Relaxed structures: Tl(0001) on SiO2(100) (rutile structure)

The metal film is strained to fit the substrate, and the learned potential PET-MAD placed it. DFT then relaxed the substrate's upper half and the film's two nearest planes, with the rest of the film rigid.

The interface (56 O, 28 Si and 32 Tl atoms), relaxed in r2SCAN+rVV10:
116
Lattice="-8.3508 2.6679 0 -4.1754 -8.0037 0 0 0 30.7355" pbc="T T F"
O -7.774 -6.671 5.5
O -3.599 -6.671 5.5
O -7.774 -4.003 5.5
O -3.599 -4.003 5.5
O -7.774 -1.335 5.5
O -3.599 -1.336 5.5
O -7.774 1.332 5.5
Si -12.426 -5.337 6.406
Si -8.251 -5.337 6.406
Si -4.075 -5.337 6.406
Si -8.251 -2.669 6.406
Si -4.075 -2.669 6.406
Si -8.251 -0.002 6.406
Si -4.075 -0.001 6.406
O -5.099 -6.67 7.15
O -9.274 -4.002 7.15
O -5.099 -4.002 7.15
O -9.274 -1.335 7.15
O -5.099 -1.335 7.15
O -0.924 -1.335 7.15
O -5.099 1.333 7.15
O -11.29 -5.336 7.694
O -7.115 -5.336 7.694
O -2.939 -5.336 7.694
O -7.115 -2.669 7.694
O -2.939 -2.669 7.694
O -7.115 -0.001 7.694
O -2.939 -0.001 7.694
Si -6.255 -6.67 8.477
Si -10.431 -4.002 8.477
Si -6.255 -4.002 8.477
Si -10.431 -1.334 8.477
Si -6.255 -1.334 8.477
Si -2.08 -1.334 8.477
Si -6.255 1.334 8.477
O -9.628 -5.336 9.29
O -5.452 -5.336 9.29
O -9.628 -2.668 9.29
O -5.452 -2.668 9.29
O -9.628 0 9.29
O -5.452 0 9.29
O -1.277 0 9.29
O -7.536 -6.67 9.773
O -11.712 -4.002 9.774
O -7.536 -4.002 9.774
O -3.362 -4.002 9.774
O -7.536 -1.334 9.774
O -3.362 -1.334 9.773
O -7.536 1.334 9.774
Si -12.521 -5.336 10.583
Si -8.345 -5.336 10.583
Si -4.171 -5.336 10.583
Si -8.345 -2.668 10.583
Si -4.172 -2.668 10.582
Si -8.345 0 10.583
Si -4.171 0 10.582
O -5.034 -6.67 11.361
O -9.21 -4.002 11.358
O -5.034 -4.002 11.361
O -9.209 -1.334 11.359
O -5.035 -1.334 11.36
O -0.858 -1.333 11.36
O -5.034 1.333 11.358
O -11.366 -5.336 11.916
O -7.191 -5.337 11.914
O -3.015 -5.335 11.914
O -7.191 -2.669 11.916
O -3.015 -2.667 11.912
O -7.191 0 11.916
O -3.015 0 11.912
Si -6.171 -6.668 12.655
Si -10.346 -4.004 12.655
Si -6.17 -4.001 12.658
Si -10.348 -1.335 12.652
Si -6.17 -1.334 12.659
Si -1.998 -1.332 12.651
Si -6.169 1.332 12.656
O -9.843 -5.337 13.555
O -5.678 -5.336 13.56
O -9.848 -2.668 13.555
O -5.675 -2.668 13.561
O -1.504 -2.667 13.556
O -5.671 0 13.558
O -1.505 0 13.559
Tl -12.034 -4.67 16.346
Tl -8.357 0.02 16.371
Tl -3.137 -4 16.581
Tl -8.849 -3.279 16.572
Tl -2.591 -0.661 16.721
Tl -5.17 1.403 16.693
Tl -6.248 -5.294 16.794
Tl -5.727 -1.932 16.78
Tl -10.794 -3.438 19.393
Tl -7.153 1.254 19.385
Tl -5.508 -7.375 19.515
Tl -1.889 -2.743 19.475
Tl -8.151 -5.368 19.615
Tl -4.992 -4.019 19.568
Tl -7.656 -2.055 19.552
Tl -4.486 -0.674 19.606
Tl -6.317 -5.342 22.282
Tl -12.058 -4.675 22.282
Tl -3.185 -4.008 22.282
Tl -8.926 -3.341 22.282
Tl -5.795 -2.007 22.282
Tl -2.663 -0.673 22.282
Tl -8.405 -0.006 22.282
Tl -5.273 1.328 22.282
Tl -5.621 -7.121 25.04
Tl -8.231 -5.12 25.04
Tl -5.099 -3.786 25.04
Tl -10.84 -3.119 25.04
Tl -1.967 -2.452 25.04
Tl -7.709 -1.785 25.04
Tl -4.577 -0.451 25.04
Tl -7.187 1.55 25.04

The strained film alone (32 Tl atoms), relaxed in r2SCAN+rVV10:
32
Lattice="-8.3508 2.6679 0 -4.1754 -8.0037 0 0 0 30.7355" pbc="T T F"
Tl -12.034 -4.67 16.346
Tl -8.357 0.02 16.371
Tl -3.137 -4 16.581
Tl -8.849 -3.279 16.572
Tl -2.591 -0.661 16.721
Tl -5.17 1.403 16.693
Tl -6.248 -5.294 16.794
Tl -5.727 -1.932 16.78
Tl -10.794 -3.438 19.393
Tl -7.153 1.254 19.385
Tl -5.508 -7.375 19.515
Tl -1.889 -2.743 19.475
Tl -8.151 -5.368 19.615
Tl -4.992 -4.019 19.568
Tl -7.656 -2.055 19.552
Tl -4.486 -0.674 19.606
Tl -6.317 -5.342 22.282
Tl -12.058 -4.675 22.282
Tl -3.185 -4.008 22.282
Tl -8.926 -3.341 22.282
Tl -5.795 -2.007 22.282
Tl -2.663 -0.673 22.282
Tl -8.405 -0.006 22.282
Tl -5.273 1.328 22.282
Tl -5.621 -7.121 25.04
Tl -8.231 -5.12 25.04
Tl -5.099 -3.786 25.04
Tl -10.84 -3.119 25.04
Tl -1.967 -2.452 25.04
Tl -7.709 -1.785 25.04
Tl -4.577 -0.451 25.04
Tl -7.187 1.55 25.04

The substrate's slab alone (56 O and 28 Si atoms), relaxed in r2SCAN+rVV10:
84
Lattice="-8.3508 2.6679 0 -4.1754 -8.0037 0 0 0 30.7355" pbc="T T F"
O -7.774 -6.671 5.5
O -3.599 -6.671 5.5
O -7.774 -4.003 5.5
O -3.599 -4.003 5.5
O -7.774 -1.335 5.5
O -3.599 -1.336 5.5
O -7.774 1.332 5.5
Si -12.426 -5.337 6.406
Si -8.251 -5.337 6.406
Si -4.075 -5.337 6.406
Si -8.251 -2.669 6.406
Si -4.075 -2.669 6.406
Si -8.251 -0.002 6.406
Si -4.075 -0.001 6.406
O -5.099 -6.67 7.15
O -9.274 -4.002 7.15
O -5.099 -4.002 7.15
O -9.274 -1.335 7.15
O -5.099 -1.335 7.15
O -0.924 -1.335 7.15
O -5.099 1.333 7.15
O -11.29 -5.336 7.694
O -7.115 -5.336 7.694
O -2.939 -5.336 7.694
O -7.115 -2.669 7.694
O -2.939 -2.669 7.694
O -7.115 -0.001 7.694
O -2.939 -0.001 7.694
Si -6.255 -6.67 8.477
Si -10.431 -4.002 8.477
Si -6.255 -4.002 8.477
Si -10.431 -1.334 8.477
Si -6.255 -1.334 8.477
Si -2.08 -1.334 8.477
Si -6.255 1.334 8.477
O -9.628 -5.336 9.29
O -5.452 -5.336 9.29
O -9.628 -2.668 9.29
O -5.452 -2.668 9.29
O -9.628 0 9.29
O -5.452 0 9.29
O -1.277 0 9.29
O -7.536 -6.67 9.773
O -11.712 -4.002 9.773
O -7.536 -4.002 9.773
O -3.361 -4.002 9.773
O -7.536 -1.334 9.773
O -3.361 -1.334 9.773
O -7.536 1.334 9.773
Si -12.521 -5.336 10.579
Si -8.345 -5.336 10.579
Si -4.17 -5.336 10.579
Si -8.345 -2.668 10.579
Si -4.17 -2.668 10.579
Si -8.345 0 10.579
Si -4.17 0 10.579
O -5.034 -6.67 11.357
O -9.209 -4.002 11.357
O -5.034 -4.002 11.357
O -9.209 -1.334 11.357
O -5.034 -1.334 11.357
O -0.858 -1.334 11.357
O -5.034 1.334 11.357
O -11.368 -5.336 11.91
O -7.193 -5.336 11.91
O -3.018 -5.336 11.91
O -7.193 -2.668 11.91
O -3.018 -2.668 11.91
O -7.193 0 11.91
O -3.018 0 11.91
Si -6.166 -6.67 12.65
Si -10.342 -4.002 12.65
Si -6.166 -4.002 12.65
Si -10.342 -1.334 12.65
Si -6.166 -1.334 12.65
Si -1.991 -1.334 12.65
Si -6.166 1.334 12.65
O -9.861 -5.336 13.554
O -5.686 -5.336 13.554
O -9.861 -2.668 13.554
O -5.686 -2.668 13.554
O -1.511 -2.668 13.554
O -5.686 0 13.554
O -1.511 0 13.554

The strained film alone (32 Tl atoms), relaxed in r2SCAN+rVV10:
32
Lattice="-8.3508 2.6679 0 -4.1754 -8.0037 0 0 0 30.7355" pbc="T T F"
Tl -6.291 -5.262 15.699
Tl -12.032 -4.595 15.7
Tl -3.159 -3.928 15.7
Tl -8.901 -3.261 15.7
Tl -5.769 -1.927 15.7
Tl -2.637 -0.593 15.699
Tl -8.379 0.074 15.7
Tl -5.247 1.408 15.7
Tl -5.581 -7.416 18.558
Tl -8.191 -5.416 18.558
Tl -5.06 -4.082 18.558
Tl -10.801 -3.415 18.558
Tl -1.928 -2.748 18.558
Tl -7.669 -2.081 18.558
Tl -4.538 -0.747 18.558
Tl -7.147 1.254 18.558
Tl -6.323 -5.366 21.273
Tl -12.064 -4.699 21.273
Tl -3.191 -4.032 21.273
Tl -8.932 -3.365 21.273
Tl -5.801 -2.031 21.273
Tl -2.669 -0.697 21.273
Tl -8.41 -0.03 21.273
Tl -5.279 1.304 21.273
Tl -5.627 -7.144 24.031
Tl -8.236 -5.143 24.031
Tl -5.105 -3.809 24.031
Tl -10.846 -3.142 24.031
Tl -1.973 -2.476 24.031
Tl -7.715 -1.809 24.031
Tl -4.583 -0.475 24.031
Tl -7.192 1.526 24.031
